Crystal record: La3Pt3InGaSn (Pm)

This crystal was built from La3Pt3InSn2 (Amm2; itself a constructed crystal) by replacing 50% of the Sn by Ga in an ordered pattern.

We optimised the atoms and lattice with plane-wave r2SCAN in our DFT code, keeping the symmetry. For comparison we relaxed it with the hybrid HSE06 (our DFT code) and PBEsol (our DFT code).

Computing times, on virtual CPUs of a shared AMD EPYC server
Method | k-points | One run
r2SCAN (our DFT code) | 8×5×5 | 2.9 min on 1 CPU
PBEsol (our DFT code) | 8×5×5 | 2.2 min on 1 CPU
r2SCAN+SOC (our DFT code) | 8×5×5 | 4.2 min on 2 CPUs
HSE06 (our DFT code) | 8×5×5 | 2.3 min on 8 CPUs
HSE12s (our DFT code) | 8×5×5 | 2.7 min on 8 CPUs
One run is the wall time to compute the 9-atom cell from scratch, at fixed geometry with those k-points, plus any analysis of its bands, orbitals and charges, which differs between methods.

HSE06 tends to make a metal's bands too wide and its moments too large, so a GGA is often nearer to measurement. The density of states is a broadened average over interpolated bands, and can be 20% or more from the value at the Fermi level itself.

data_La3Pt3InGaSn
_symmetry_space_group_name_H-M 'Pm'
_symmetry_Int_Tables_number 6
_cell_length_a 7.546
_cell_length_b 4.189
_cell_length_c 7.593
_cell_angle_alpha 90
_cell_angle_beta 119.61
_cell_angle_gamma 90
loop_
_atom_site_label
_atom_site_fract_x
_atom_site_fract_y
_atom_site_fract_z
In1 0.3426 0.5 0.3444
Ga1 0.8256 0.5 0.5834
Sn1 0.5824 0.5 0.8222
La1 0.0005 0 0.998
La2 0.5882 0 0.1729
La3 0.1571 0 0.5853
Pt1 0.6078 0 0.5869
Pt2 0.2448 0.5 0.9142
Pt3 0.9159 0.5 0.2575

Formation energy (eV/atom): r2SCAN gives −1.130, HSE06 gives −1.177, PBEsol gives −1.034
Volume per atom (Å³): r2SCAN gives 23.18, HSE06 gives 23.07, PBEsol gives 22.42
Bulk modulus (GPa): r2SCAN gives 97, PBEsol gives 102
Density of states within 0.4 eV of E_F (states/eV per atom): r2SCAN gives 0.55, HSE06 gives 0.49, PBEsol gives 0.56
Shear modulus (GPa): r2SCAN gives 38, PBEsol gives 41
Debye temperature from elasticity (K): r2SCAN gives 224, PBEsol gives 231

It has no band gap in r2SCAN. It has none in HSE06 or HSE12s either. WC in the program GPAW has no result, as it didn't converge within the allowed steps.

At 0 K, PBEsol finds no imaginary vibration at the zone centre.